Relaxed structures from a DFT study of an adlayer of CH on Rh(211)

They can include metastable forms and reference structures, such as a clean host or a free molecule. Learned potentials proposed many of the starting structures, and made any amorphous part.

A slab (C6H6Rh72), relaxed in rev-vdW-DF2 with the first 36 atoms held:
84
Lattice="10.4379 0 0 -2.0876 10.227 0 0 0 25" pbc="T T F"
Rh 9.394 0.852 6
Rh 7.307 2.557 6
Rh 5.219 4.261 6
Rh 3.131 5.966 6
Rh 1.044 7.67 6
Rh -1.044 9.375 6
Rh 3.479 0 6.778
Rh 1.392 1.704 6.778
Rh -0.696 3.409 6.778
Rh 7.654 5.114 6.778
Rh 5.567 6.818 6.778
Rh 3.479 8.523 6.778
Rh 5.915 0.852 7.556
Rh 3.827 2.557 7.556
Rh 1.74 4.261 7.556
Rh -0.348 5.966 7.556
Rh 8.002 7.67 7.556
Rh 5.915 9.375 7.556
Rh 0 0 8.334
Rh 8.35 1.704 8.334
Rh 6.263 3.409 8.334
Rh 4.175 5.114 8.334
Rh 2.088 6.818 8.334
Rh 0 8.523 8.334
Rh 2.436 0.852 9.112
Rh 0.348 2.557 9.112
Rh 8.698 4.261 9.112
Rh 6.611 5.966 9.112
Rh 4.523 7.67 9.112
Rh 2.436 9.375 9.112
Rh 6.959 0 9.89
Rh 4.871 1.704 9.89
Rh 2.783 3.409 9.89
Rh 0.696 5.114 9.89
Rh -1.392 6.818 9.89
Rh 6.959 8.523 9.89
Rh 9.386 0.842 10.637
Rh 7.298 2.542 10.643
Rh 1.032 7.654 10.642
Rh -1.048 9.372 10.639
Rh 5.208 4.249 10.652
Rh 3.122 5.963 10.662
Rh 1.375 1.682 11.41
Rh 9.723 3.385 11.415
Rh 7.629 5.091 11.424
Rh 5.562 6.809 11.407
Rh 3.473 8.493 11.433
Rh 1.375 10.2 11.425
Rh 5.89 0.813 12.154
Rh 3.827 2.554 12.18
Rh 1.723 4.241 12.177
Rh -0.35 5.968 12.174
Rh 7.978 7.651 12.155
Rh 5.928 9.382 12.172
Rh 2.04 6.843 13.014
Rh 0.004 0.014 13.064
Rh 8.368 1.708 13.078
Rh 6.297 3.382 13.058
Rh 4.146 5.054 13.059
Rh -0.003 8.544 13.076
Rh 0.344 2.551 13.695
Rh 2.431 9.348 13.709
Rh 2.412 0.825 13.801
Rh 8.691 4.238 13.788
Rh 6.609 5.944 13.789
Rh 4.468 7.619 13.875
Rh 6.944 0.032 14.515
Rh 4.904 1.694 14.513
Rh 2.718 3.403 14.519
Rh 0.759 5.094 14.499
Rh 9.032 6.86 14.517
Rh 6.994 8.543 14.521
C 6.958 2.117 14.594
C -1.393 8.961 14.593
C 4.87 5.851 14.7
C 3.151 1.708 15.408
C -0.991 5.137 15.377
C 5.25 8.587 15.444
H 7.297 2.545 15.557
H -1.05 9.374 15.561
H 4.733 5.561 15.754
H 9.257 4.865 16.43
H 2.938 1.446 16.459
H 5.116 8.368 16.517

A slab (C8H8Rh72), relaxed in rev-vdW-DF2 with the first 36 atoms held:
88
Lattice="10.4379 0 0 -2.0876 10.227 0 0 0 25" pbc="T T F"
Rh 9.394 0.852 6
Rh 7.307 2.557 6
Rh 5.219 4.261 6
Rh 3.131 5.966 6
Rh 1.044 7.67 6
Rh -1.044 9.375 6
Rh 3.479 0 6.778
Rh 1.392 1.704 6.778
Rh -0.696 3.409 6.778
Rh 7.654 5.114 6.778
Rh 5.567 6.818 6.778
Rh 3.479 8.523 6.778
Rh 5.915 0.852 7.556
Rh 3.827 2.557 7.556
Rh 1.74 4.261 7.556
Rh -0.348 5.966 7.556
Rh 8.002 7.67 7.556
Rh 5.915 9.375 7.556
Rh 0 0 8.334
Rh 8.35 1.704 8.334
Rh 6.263 3.409 8.334
Rh 4.175 5.114 8.334
Rh 2.088 6.818 8.334
Rh 0 8.523 8.334
Rh 2.436 0.852 9.112
Rh 0.348 2.557 9.112
Rh 8.698 4.261 9.112
Rh 6.611 5.966 9.112
Rh 4.523 7.67 9.112
Rh 2.436 9.375 9.112
Rh 6.959 0 9.89
Rh 4.871 1.704 9.89
Rh 2.783 3.409 9.89
Rh 0.696 5.114 9.89
Rh -1.392 6.818 9.89
Rh 6.959 8.523 9.89
Rh 5.207 4.243 10.642
Rh 3.123 5.967 10.64
Rh 1.04 7.665 10.637
Rh -1.052 9.358 10.64
Rh 9.382 0.847 10.655
Rh 7.305 2.545 10.653
Rh 1.37 1.675 11.434
Rh 9.733 3.411 11.404
Rh 7.651 5.081 11.439
Rh 5.55 6.794 11.419
Rh 3.465 8.514 11.428
Rh 1.384 10.202 11.401
Rh 7.979 7.633 12.149
Rh 5.919 0.852 12.181
Rh 3.807 2.526 12.165
Rh 1.716 4.25 12.163
Rh -0.33 5.979 12.17
Rh 5.906 9.38 12.182
Rh 8.35 10.171 13.021
Rh 8.317 1.657 13.071
Rh 6.243 3.439 13.054
Rh 4.191 5.145 13.106
Rh 2.1 6.835 13.066
Rh 0.02 8.545 13.071
Rh 6.636 5.974 13.71
Rh 2.404 0.853 13.827
Rh 4.522 7.647 13.805
Rh 2.378 9.366 13.789
Rh 0.327 2.508 13.875
Rh 8.668 4.213 13.886
Rh 4.879 1.735 14.528
Rh 0.706 5.16 14.536
Rh -1.402 6.865 14.511
Rh 6.999 8.511 14.522
Rh 2.801 3.454 14.561
C 4.906 3.792 14.584
C 2.715 5.583 14.598
C -1.388 8.944 14.587
Rh 4.83 10.182 14.576
C 8.993 2.443 14.748
C 1.648 1.988 15.255
C 5.121 0.014 15.43
C 5.278 8.447 15.443
H 5.246 4.26 15.53
C -1.03 5.206 15.466
H -1.056 9.38 15.548
H 3.104 5.987 15.553
H 8.786 2.177 15.796
H 1.464 1.683 16.3
H 9.289 5 16.543
H 5.05 8.133 16.476
H 2.776 9.969 16.468

A slab (C8H8Rh72), relaxed in rev-vdW-DF2 with the first 36 atoms held:
88
Lattice="10.4379 0 0 -2.0876 10.227 0 0 0 25" pbc="T T F"
Rh 9.394 0.852 6
Rh 7.307 2.557 6
Rh 5.219 4.261 6
Rh 3.131 5.966 6
Rh 1.044 7.67 6
Rh -1.044 9.375 6
Rh 3.479 0 6.778
Rh 1.392 1.704 6.778
Rh -0.696 3.409 6.778
Rh 7.654 5.114 6.778
Rh 5.567 6.818 6.778
Rh 3.479 8.523 6.778
Rh 5.915 0.852 7.556
Rh 3.827 2.557 7.556
Rh 1.74 4.261 7.556
Rh -0.348 5.966 7.556
Rh 8.002 7.67 7.556
Rh 5.915 9.375 7.556
Rh 0 0 8.334
Rh 8.35 1.704 8.334
Rh 6.263 3.409 8.334
Rh 4.175 5.114 8.334
Rh 2.088 6.818 8.334
Rh 0 8.523 8.334
Rh 2.436 0.852 9.112
Rh 0.348 2.557 9.112
Rh 8.698 4.261 9.112
Rh 6.611 5.966 9.112
Rh 4.523 7.67 9.112
Rh 2.436 9.375 9.112
Rh 6.959 0 9.89
Rh 4.871 1.704 9.89
Rh 2.783 3.409 9.89
Rh 0.696 5.114 9.89
Rh -1.392 6.818 9.89
Rh 6.959 8.523 9.89
Rh 9.386 0.836 10.646
Rh 7.292 2.546 10.646
Rh 5.209 4.249 10.644
Rh 3.124 5.949 10.646
Rh 1.029 7.659 10.646
Rh -1.054 9.362 10.644
Rh 1.389 1.679 11.408
Rh 9.721 3.383 11.425
Rh 7.629 5.106 11.408
Rh 5.564 6.792 11.407
Rh 3.458 8.496 11.425
Rh 1.367 10.219 11.408
Rh 5.888 0.837 12.163
Rh 3.838 2.57 12.168
Rh 1.73 4.232 12.163
Rh -0.374 5.95 12.163
Rh 8.013 7.683 12.168
Rh 5.905 9.346 12.163
Rh 0.014 0.033 13.068
Rh 8.344 1.696 13.089
Rh 6.293 3.428 13.068
Rh 4.188 5.146 13.069
Rh 2.08 6.809 13.09
Rh 0.03 8.543 13.068
Rh 2.409 0.82 13.786
Rh 0.34 2.559 13.818
Rh 8.702 4.254 13.818
Rh 6.584 5.933 13.785
Rh 4.515 7.673 13.818
Rh 2.44 9.368 13.818
Rh 4.886 1.726 14.518
Rh 2.801 3.428 14.518
Rh -1.375 6.84 14.517
Rh 6.977 8.543 14.517
Rh 6.983 0.032 14.572
C 9.089 0.364 14.59
C 6.89 2.158 14.592
Rh 0.721 5.142 14.572
C 2.825 5.478 14.592
C 0.628 7.275 14.59
C -0.465 3.691 15.219
C 3.711 8.806 15.219
C 3.124 1.696 15.402
C 7.3 6.809 15.401
H 9.41 0.821 15.546
H 7.273 2.565 15.546
H 3.147 5.935 15.547
H 1.011 7.68 15.546
H 9.714 3.375 16.245
H 3.453 8.49 16.245
H 2.941 1.473 16.467
H 7.119 6.586 16.466

A slab (C8H8Rh72), relaxed in rev-vdW-DF2 with the first 36 atoms held:
88
Lattice="10.4379 0 0 -2.0876 10.227 0 0 0 25" pbc="T T F"
Rh 9.394 0.852 6
Rh 7.307 2.557 6
Rh 5.219 4.261 6
Rh 3.131 5.966 6
Rh 1.044 7.67 6
Rh -1.044 9.375 6
Rh 3.479 0 6.778
Rh 1.392 1.704 6.778
Rh -0.696 3.409 6.778
Rh 7.654 5.114 6.778
Rh 5.567 6.818 6.778
Rh 3.479 8.523 6.778
Rh 5.915 0.852 7.556
Rh 3.827 2.557 7.556
Rh 1.74 4.261 7.556
Rh -0.348 5.966 7.556
Rh 8.002 7.67 7.556
Rh 5.915 9.375 7.556
Rh 0 0 8.334
Rh 8.35 1.704 8.334
Rh 6.263 3.409 8.334
Rh 4.175 5.114 8.334
Rh 2.088 6.818 8.334
Rh 0 8.523 8.334
Rh 2.436 0.852 9.112
Rh 0.348 2.557 9.112
Rh 8.698 4.261 9.112
Rh 6.611 5.966 9.112
Rh 4.523 7.67 9.112
Rh 2.436 9.375 9.112
Rh 6.959 0 9.89
Rh 4.871 1.704 9.89
Rh 2.783 3.409 9.89
Rh 0.696 5.114 9.89
Rh -1.392 6.818 9.89
Rh 6.959 8.523 9.89
Rh 5.206 4.245 10.638
Rh 1.047 7.666 10.65
Rh -1.057 9.358 10.638
Rh 9.389 0.855 10.65
Rh 7.31 2.552 10.65
Rh 3.126 5.968 10.65
Rh 1.366 1.684 11.433
Rh -0.695 3.41 11.412
Rh 7.64 5.085 11.432
Rh 5.542 6.798 11.432
Rh 3.48 8.524 11.412
Rh 1.377 10.198 11.433
Rh 5.923 0.849 12.181
Rh 3.797 2.519 12.153
Rh 1.735 4.269 12.181
Rh -0.34 5.963 12.181
Rh 7.972 7.633 12.152
Rh 5.91 9.382 12.181
Rh 8.308 1.653 13.059
Rh 6.246 3.429 13.055
Rh 4.198 5.101 13.055
Rh 2.046 6.767 13.058
Rh -0.017 8.542 13.055
Rh -2.065 10.214 13.055
Rh 2.442 0.86 13.713
Rh 6.617 5.974 13.713
Rh 0.323 2.497 13.878
Rh 8.645 4.226 13.878
Rh 4.499 7.61 13.878
Rh 2.382 9.339 13.879
Rh 4.861 1.747 14.522
Rh 2.828 3.407 14.522
Rh 9.035 6.861 14.522
Rh 7.003 8.52 14.522
C 4.875 3.839 14.588
Rh 0.668 5.08 14.58
C -1.388 8.954 14.588
Rh 4.843 10.193 14.58
C 8.955 2.446 14.729
C 2.693 7.559 14.729
C 5.162 0.087 15.486
C 1.14 3.371 15.486
H 5.235 4.282 15.537
C 9.338 5.201 15.486
C 5.316 8.485 15.486
H -1.026 9.396 15.537
H 8.754 2.2 15.783
H 2.491 7.312 15.783
H 0.95 3.115 16.541
H 9.125 4.965 16.542
H 5.127 8.23 16.542
H 2.862 10.078 16.542

A slab (C8H8Rh72), relaxed in rev-vdW-DF2 with the first 36 atoms held:
88
Lattice="10.4379 0 0 -2.0876 10.227 0 0 0 25" pbc="T T F"
Rh 9.394 0.852 6
Rh 7.307 2.557 6
Rh 5.219 4.261 6
Rh 3.131 5.966 6
Rh 1.044 7.67 6
Rh -1.044 9.375 6
Rh 3.479 0 6.778
Rh 1.392 1.704 6.778
Rh -0.696 3.409 6.778
Rh 7.654 5.114 6.778
Rh 5.567 6.818 6.778
Rh 3.479 8.523 6.778
Rh 5.915 0.852 7.556
Rh 3.827 2.557 7.556
Rh 1.74 4.261 7.556
Rh -0.348 5.966 7.556
Rh 8.002 7.67 7.556
Rh 5.915 9.375 7.556
Rh 0 0 8.334
Rh 8.35 1.704 8.334
Rh 6.263 3.409 8.334
Rh 4.175 5.114 8.334
Rh 2.088 6.818 8.334
Rh 0 8.523 8.334
Rh 2.436 0.852 9.112
Rh 0.348 2.557 9.112
Rh 8.698 4.261 9.112
Rh 6.611 5.966 9.112
Rh 4.523 7.67 9.112
Rh 2.436 9.375 9.112
Rh 6.959 0 9.89
Rh 4.871 1.704 9.89
Rh 2.783 3.409 9.89
Rh 0.696 5.114 9.89
Rh -1.392 6.818 9.89
Rh 6.959 8.523 9.89
Rh 9.394 0.864 10.64
Rh 5.207 4.238 10.642
Rh 1.037 7.666 10.633
Rh -1.057 9.359 10.637
Rh 7.303 2.547 10.656
Rh 3.121 5.964 10.656
Rh 1.366 1.684 11.431
Rh -0.697 3.41 11.411
Rh 7.641 5.083 11.43
Rh 5.544 6.788 11.43
Rh 3.478 8.515 11.422
Rh 1.375 10.209 11.414
Rh 7.978 7.633 12.15
Rh 5.917 0.842 12.178
Rh 3.801 2.532 12.162
Rh 1.72 4.245 12.181
Rh -0.325 5.969 12.177
Rh 5.925 9.392 12.169
Rh -2.065 10.204 13.045
Rh 8.296 1.648 13.057
Rh 6.232 3.442 13.061
Rh 2.048 6.805 13.096
Rh 0.017 8.537 13.055
Rh 4.165 5.111 13.176
Rh 2.435 0.849 13.701
Rh 6.662 5.971 13.718
Rh 2.374 9.348 13.798
Rh 0.306 2.477 13.879
Rh 8.645 4.219 13.87
Rh 4.524 7.628 13.862
Rh 4.867 1.717 14.514
Rh -1.38 6.861 14.517
Rh 7.008 8.516 14.52
Rh 2.807 3.335 14.561
C 4.885 3.771 14.632
Rh 0.672 5.062 14.593
C 3.265 6.284 14.566
C -1.376 8.955 14.578
Rh 4.833 10.164 14.568
C 8.937 2.441 14.729
C 5.114 0.003 15.425
C 1.102 3.328 15.497
C 9.336 5.193 15.48
C 5.314 8.469 15.489
H -1.026 9.398 15.531
H 5.239 4.208 15.586
H 3.123 6.094 15.64
H 8.728 2.2 15.783
H 0.891 3.075 16.55
H 9.111 4.954 16.532
H 5.138 8.197 16.543
H 2.76 9.943 16.457

A slab (C10H10Rh72), relaxed in rev-vdW-DF2 with the first 36 atoms held:
92
Lattice="10.4379 0 0 -2.0876 10.227 0 0 0 25" pbc="T T F"
Rh 9.394 0.852 6
Rh 7.307 2.557 6
Rh 5.219 4.261 6
Rh 3.131 5.966 6
Rh 1.044 7.67 6
Rh -1.044 9.375 6
Rh 3.479 0 6.778
Rh 1.392 1.704 6.778
Rh -0.696 3.409 6.778
Rh 7.654 5.114 6.778
Rh 5.567 6.818 6.778
Rh 3.479 8.523 6.778
Rh 5.915 0.852 7.556
Rh 3.827 2.557 7.556
Rh 1.74 4.261 7.556
Rh -0.348 5.966 7.556
Rh 8.002 7.67 7.556
Rh 5.915 9.375 7.556
Rh 0 0 8.334
Rh 8.35 1.704 8.334
Rh 6.263 3.409 8.334
Rh 4.175 5.114 8.334
Rh 2.088 6.818 8.334
Rh 0 8.523 8.334
Rh 2.436 0.852 9.112
Rh 0.348 2.557 9.112
Rh 8.698 4.261 9.112
Rh 6.611 5.966 9.112
Rh 4.523 7.67 9.112
Rh 2.436 9.375 9.112
Rh 6.959 0 9.89
Rh 4.871 1.704 9.89
Rh 2.783 3.409 9.89
Rh 0.696 5.114 9.89
Rh -1.392 6.818 9.89
Rh 6.959 8.523 9.89
Rh 7.322 2.565 10.634
Rh 5.212 4.248 10.641
Rh 3.127 5.961 10.637
Rh -1.062 9.362 10.643
Rh 9.38 0.849 10.651
Rh 1.039 7.661 10.654
Rh 1.373 1.681 11.434
Rh 9.74 3.41 11.403
Rh 7.661 5.085 11.44
Rh 5.555 6.806 11.412
Rh 3.464 8.516 11.432
Rh 1.387 10.206 11.406
Rh 5.939 0.881 12.168
Rh 3.81 2.526 12.162
Rh 1.724 4.26 12.168
Rh -0.354 5.952 12.185
Rh 7.993 7.64 12.162
Rh 5.904 9.374 12.182
Rh 8.324 1.652 13.042
Rh 6.237 3.436 13.04
Rh 8.345 10.156 13.039
Rh 4.176 5.159 13.104
Rh 2.088 6.828 13.154
Rh -0.009 8.52 13.161
Rh 2.393 0.891 13.831
Rh 6.584 5.929 13.778
Rh 4.546 7.683 13.799
Rh 2.416 9.434 13.837
Rh 0.325 2.501 13.875
Rh 8.667 4.186 13.882
Rh 4.888 1.756 14.536
Rh 2.809 3.444 14.567
C 4.913 3.805 14.59
Rh 0.688 5.098 14.564
C 2.727 5.518 14.635
Rh 8.985 6.798 14.635
C 1.314 8.011 14.57
Rh 6.974 8.503 14.631
C -1.403 9.032 14.595
Rh 4.844 10.222 14.586
C 8.987 2.408 14.736
C 1.636 2.003 15.272
C 5.171 0.092 15.505
H 5.239 4.261 15.545
C -1.013 5.075 15.515
C 7.184 6.7 15.471
C 5.182 8.503 15.483
H 3.106 5.94 15.586
H 1.16 7.802 15.638
H -1.05 9.453 15.555
H 8.785 2.141 15.784
H 1.446 1.693 16.314
H 6.863 6.326 16.458
H 4.864 8.137 16.474
H 9.256 4.77 16.561
H 2.85 10.081 16.556

A slab (C10H10Rh72), relaxed in rev-vdW-DF2 with the first 36 atoms held:
92
Lattice="10.4379 0 0 -2.0876 10.227 0 0 0 25" pbc="T T F"
Rh 9.394 0.852 6
Rh 7.307 2.557 6
Rh 5.219 4.261 6
Rh 3.131 5.966 6
Rh 1.044 7.67 6
Rh -1.044 9.375 6
Rh 3.479 0 6.778
Rh 1.392 1.704 6.778
Rh -0.696 3.409 6.778
Rh 7.654 5.114 6.778
Rh 5.567 6.818 6.778
Rh 3.479 8.523 6.778
Rh 5.915 0.852 7.556
Rh 3.827 2.557 7.556
Rh 1.74 4.261 7.556
Rh -0.348 5.966 7.556
Rh 8.002 7.67 7.556
Rh 5.915 9.375 7.556
Rh 0 0 8.334
Rh 8.35 1.704 8.334
Rh 6.263 3.409 8.334
Rh 4.175 5.114 8.334
Rh 2.088 6.818 8.334
Rh 0 8.523 8.334
Rh 2.436 0.852 9.112
Rh 0.348 2.557 9.112
Rh 8.698 4.261 9.112
Rh 6.611 5.966 9.112
Rh 4.523 7.67 9.112
Rh 2.436 9.375 9.112
Rh 6.959 0 9.89
Rh 4.871 1.704 9.89
Rh 2.783 3.409 9.89
Rh 0.696 5.114 9.89
Rh -1.392 6.818 9.89
Rh 6.959 8.523 9.89
Rh 9.386 0.857 10.648
Rh 7.313 2.55 10.648
Rh 5.21 4.251 10.643
Rh 3.124 5.971 10.648
Rh 1.05 7.664 10.648
Rh -1.053 9.364 10.643
Rh 1.372 1.701 11.43
Rh -0.691 3.415 11.408
Rh 7.655 5.094 11.43
Rh 5.547 6.815 11.43
Rh 3.484 8.528 11.408
Rh 1.392 10.207 11.43
Rh 5.922 0.852 12.191
Rh 3.803 2.527 12.16
Rh 1.739 4.268 12.191
Rh -0.341 5.966 12.191
Rh 7.979 7.641 12.16
Rh 5.914 9.382 12.191
Rh 8.314 1.66 13.04
Rh 2.052 6.774 13.041
Rh 6.239 3.413 13.058
Rh 4.184 5.091 13.057
Rh -0.024 8.525 13.058
Rh -2.08 10.203 13.058
Rh 2.401 0.81 13.79
Rh 6.577 5.925 13.789
Rh 0.322 2.516 13.869
Rh 8.664 4.227 13.869
Rh 4.497 7.63 13.869
Rh 2.401 9.34 13.869
Rh 4.856 1.734 14.605
Rh 2.816 3.4 14.605
C 4.935 3.913 14.56
Rh 0.689 5.105 14.594
Rh 9.031 6.847 14.606
Rh 6.99 8.513 14.606
C -1.327 9.028 14.559
Rh 4.864 10.219 14.594
C 8.955 2.445 14.713
C 2.692 7.558 14.713
C 5.215 0.021 15.518
C 3.055 1.61 15.454
C 1.066 3.409 15.518
H 5.282 4.339 15.52
C -1.047 5.134 15.518
C 7.23 6.724 15.454
C 5.24 8.523 15.518
H -0.98 9.453 15.52
H 8.758 2.204 15.769
H 2.495 7.318 15.77
H 2.747 1.234 16.444
H 6.923 6.347 16.444
H 0.787 3.074 16.529
H 9.118 4.794 16.529
H 4.961 8.187 16.53
H 2.854 9.908 16.529

A slab (C10H10Rh72), relaxed in rev-vdW-DF2 with the first 36 atoms held:
92
Lattice="10.4379 0 0 -2.0876 10.227 0 0 0 25" pbc="T T F"
Rh 9.394 0.852 6
Rh 7.307 2.557 6
Rh 5.219 4.261 6
Rh 3.131 5.966 6
Rh 1.044 7.67 6
Rh -1.044 9.375 6
Rh 3.479 0 6.778
Rh 1.392 1.704 6.778
Rh -0.696 3.409 6.778
Rh 7.654 5.114 6.778
Rh 5.567 6.818 6.778
Rh 3.479 8.523 6.778
Rh 5.915 0.852 7.556
Rh 3.827 2.557 7.556
Rh 1.74 4.261 7.556
Rh -0.348 5.966 7.556
Rh 8.002 7.67 7.556
Rh 5.915 9.375 7.556
Rh 0 0 8.334
Rh 8.35 1.704 8.334
Rh 6.263 3.409 8.334
Rh 4.175 5.114 8.334
Rh 2.088 6.818 8.334
Rh 0 8.523 8.334
Rh 2.436 0.852 9.112
Rh 0.348 2.557 9.112
Rh 8.698 4.261 9.112
Rh 6.611 5.966 9.112
Rh 4.523 7.67 9.112
Rh 2.436 9.375 9.112
Rh 6.959 0 9.89
Rh 4.871 1.704 9.89
Rh 2.783 3.409 9.89
Rh 0.696 5.114 9.89
Rh -1.392 6.818 9.89
Rh 6.959 8.523 9.89
Rh 9.385 0.833 10.64
Rh 7.313 2.564 10.634
Rh 5.202 4.249 10.64
Rh 3.123 5.947 10.64
Rh 1.05 7.678 10.635
Rh -1.061 9.362 10.64
Rh 1.371 1.679 11.428
Rh 9.718 3.402 11.412
Rh 7.653 5.088 11.413
Rh 5.546 6.793 11.428
Rh 3.455 8.516 11.413
Rh 1.39 10.202 11.413
Rh 5.927 0.867 12.16
Rh 3.824 2.53 12.164
Rh 1.715 4.253 12.164
Rh -0.336 5.981 12.159
Rh 7.999 7.644 12.164
Rh 5.89 9.367 12.164
Rh 8.365 1.706 13.145
Rh 6.261 3.424 13.145
Rh 4.164 5.1 13.095
Rh 2.103 6.819 13.146
Rh -0.002 8.537 13.145
Rh 8.339 10.213 13.097
Rh 2.412 0.885 13.805
Rh 0.385 2.541 13.805
Rh 8.714 4.28 13.831
Rh 6.587 5.998 13.805
Rh 4.56 7.654 13.805
Rh 2.451 9.394 13.831
C 8.993 0.398 14.635
Rh 4.851 1.704 14.563
C 7.577 2.888 14.557
Rh 2.801 3.431 14.594
C 4.854 3.776 14.636
Rh 0.699 5.094 14.563
C 2.729 5.511 14.636
Rh 9.026 6.818 14.563
C 1.314 8.002 14.557
Rh 6.976 8.544 14.594
C -1.409 8.891 14.635
Rh 4.875 10.208 14.563
C 1.614 1.977 15.237
C 5.789 7.09 15.238
C 5.237 0.021 15.495
C -1.027 5.135 15.495
H 9.379 0.825 15.579
H 7.411 2.685 15.623
H 5.195 4.24 15.58
H 3.115 5.938 15.58
H 1.149 7.798 15.624
H -1.068 9.355 15.58
H 1.352 1.656 16.26
H 5.527 6.768 16.261
H 9.249 4.938 16.569
H 2.988 10.05 16.569

A slab (C10H10Rh72), relaxed in rev-vdW-DF2 with the first 36 atoms held:
92
Lattice="10.4379 0 0 -2.0876 10.227 0 0 0 25" pbc="T T F"
Rh 9.394 0.852 6
Rh 7.307 2.557 6
Rh 5.219 4.261 6
Rh 3.131 5.966 6
Rh 1.044 7.67 6
Rh -1.044 9.375 6
Rh 3.479 0 6.778
Rh 1.392 1.704 6.778
Rh -0.696 3.409 6.778
Rh 7.654 5.114 6.778
Rh 5.567 6.818 6.778
Rh 3.479 8.523 6.778
Rh 5.915 0.852 7.556
Rh 3.827 2.557 7.556
Rh 1.74 4.261 7.556
Rh -0.348 5.966 7.556
Rh 8.002 7.67 7.556
Rh 5.915 9.375 7.556
Rh 0 0 8.334
Rh 8.35 1.704 8.334
Rh 6.263 3.409 8.334
Rh 4.175 5.114 8.334
Rh 2.088 6.818 8.334
Rh 0 8.523 8.334
Rh 2.436 0.852 9.112
Rh 0.348 2.557 9.112
Rh 8.698 4.261 9.112
Rh 6.611 5.966 9.112
Rh 4.523 7.67 9.112
Rh 2.436 9.375 9.112
Rh 6.959 0 9.89
Rh 4.871 1.704 9.89
Rh 2.783 3.409 9.89
Rh 0.696 5.114 9.89
Rh -1.392 6.818 9.89
Rh 6.959 8.523 9.89
Rh 9.395 0.869 10.624
Rh 5.212 4.244 10.64
Rh 1.038 7.661 10.642
Rh -1.062 9.359 10.641
Rh 7.3 2.547 10.654
Rh 3.125 5.959 10.652
Rh 1.371 1.694 11.432
Rh -0.691 3.411 11.408
Rh 7.654 5.084 11.427
Rh 5.552 6.803 11.424
Rh 3.472 8.513 11.429
Rh 1.366 10.2 11.429
Rh 5.916 0.845 12.183
Rh 3.803 2.532 12.162
Rh 1.731 4.255 12.182
Rh -0.348 5.952 12.174
Rh 7.98 7.642 12.158
Rh 5.929 9.396 12.165
Rh 8.307 1.646 13.023
Rh -2.067 10.202 13.031
Rh 6.226 3.441 13.05
Rh 4.17 5.117 13.162
Rh 2.081 6.81 13.155
Rh -0.005 8.506 13.162
Rh 2.433 0.864 13.716
Rh 6.642 5.942 13.79
Rh 4.555 7.694 13.844
Rh 2.409 9.406 13.823
Rh 0.312 2.487 13.861
Rh 8.637 4.182 13.869
Rh 4.859 1.746 14.522
Rh 2.787 3.357 14.55
C 4.868 3.788 14.64
Rh 0.637 5.093 14.647
C 3.411 6.306 14.569
C 0.769 7.269 14.631
Rh 7.021 8.514 14.627
C -1.39 9.143 14.589
Rh 4.864 10.216 14.58
C 8.95 2.395 14.713
Rh -1.37 6.823 14.686
C 5.154 0.059 15.457
C 1.096 3.32 15.502
C 9.298 5.025 15.535
C 7.226 6.719 15.482
C 5.245 8.541 15.526
H -0.998 9.568 15.533
H 5.215 4.221 15.596
H 3.242 6.097 15.635
H 1.107 7.693 15.594
H 8.749 2.141 15.764
H 0.881 3.042 16.546
H 9.029 4.681 16.546
H 6.888 6.347 16.462
H 4.977 8.208 16.542
H 2.805 9.997 16.489

A slab (C12H12Rh72), relaxed in rev-vdW-DF2 with the first 36 atoms held:
96
Lattice="10.4379 0 0 -2.0876 10.227 0 0 0 25" pbc="T T F"
Rh 9.394 0.852 6
Rh 7.307 2.557 6
Rh 5.219 4.261 6
Rh 3.131 5.966 6
Rh 1.044 7.67 6
Rh -1.044 9.375 6
Rh 3.479 0 6.778
Rh 1.392 1.704 6.778
Rh -0.696 3.409 6.778
Rh 7.654 5.114 6.778
Rh 5.567 6.818 6.778
Rh 3.479 8.523 6.778
Rh 5.915 0.852 7.556
Rh 3.827 2.557 7.556
Rh 1.74 4.261 7.556
Rh -0.348 5.966 7.556
Rh 8.002 7.67 7.556
Rh 5.915 9.375 7.556
Rh 0 0 8.334
Rh 8.35 1.704 8.334
Rh 6.263 3.409 8.334
Rh 4.175 5.114 8.334
Rh 2.088 6.818 8.334
Rh 0 8.523 8.334
Rh 2.436 0.852 9.112
Rh 0.348 2.557 9.112
Rh 8.698 4.261 9.112
Rh 6.611 5.966 9.112
Rh 4.523 7.67 9.112
Rh 2.436 9.375 9.112
Rh 6.959 0 9.89
Rh 4.871 1.704 9.89
Rh 2.783 3.409 9.89
Rh 0.696 5.114 9.89
Rh -1.392 6.818 9.89
Rh 6.959 8.523 9.89
Rh 9.39 0.847 10.645
Rh 7.302 2.551 10.645
Rh 5.214 4.256 10.645
Rh 3.127 5.96 10.645
Rh 1.04 7.665 10.645
Rh -1.048 9.369 10.645
Rh 1.382 1.693 11.423
Rh 9.733 3.397 11.423
Rh 7.645 5.102 11.423
Rh 5.557 6.806 11.423
Rh 3.47 8.511 11.423
Rh 1.382 10.215 11.423
Rh 5.912 0.848 12.162
Rh 3.824 2.553 12.162
Rh 1.737 4.257 12.162
Rh -0.351 5.962 12.162
Rh 7.999 7.666 12.161
Rh 5.912 9.371 12.161
Rh 0.021 0.026 13.073
Rh 8.372 1.73 13.074
Rh 6.284 3.434 13.073
Rh 4.196 5.139 13.074
Rh 2.108 6.843 13.073
Rh 0.021 8.549 13.074
Rh 2.458 0.88 13.899
Rh 0.371 2.584 13.899
Rh 8.721 4.288 13.899
Rh 6.633 5.992 13.898
Rh 4.545 7.697 13.898
Rh 2.458 9.402 13.899
Rh 7.01 0.062 14.616
C 9.056 0.437 14.587
Rh 4.922 1.767 14.617
C 6.968 2.142 14.587
Rh 2.835 3.472 14.618
C 4.881 3.847 14.588
Rh 0.747 5.176 14.617
C 2.793 5.551 14.588
Rh -1.34 6.88 14.616
C 0.706 7.256 14.587
Rh 7.01 8.585 14.617
C -1.382 8.96 14.587
C 3.75 0.331 15.299
C 1.663 2.036 15.299
C -0.425 3.74 15.299
C 7.925 5.445 15.299
C 5.837 7.149 15.298
C 3.75 8.854 15.298
H 9.432 0.898 15.519
H 7.344 2.602 15.518
H 5.257 4.308 15.519
H 3.169 6.012 15.519
H 1.081 7.716 15.518
H -1.006 9.421 15.519
H 3.571 0.112 16.365
H 1.484 1.817 16.365
H -0.604 3.521 16.365
H 7.746 5.227 16.365
H 5.66 6.931 16.364
H 3.572 8.634 16.364
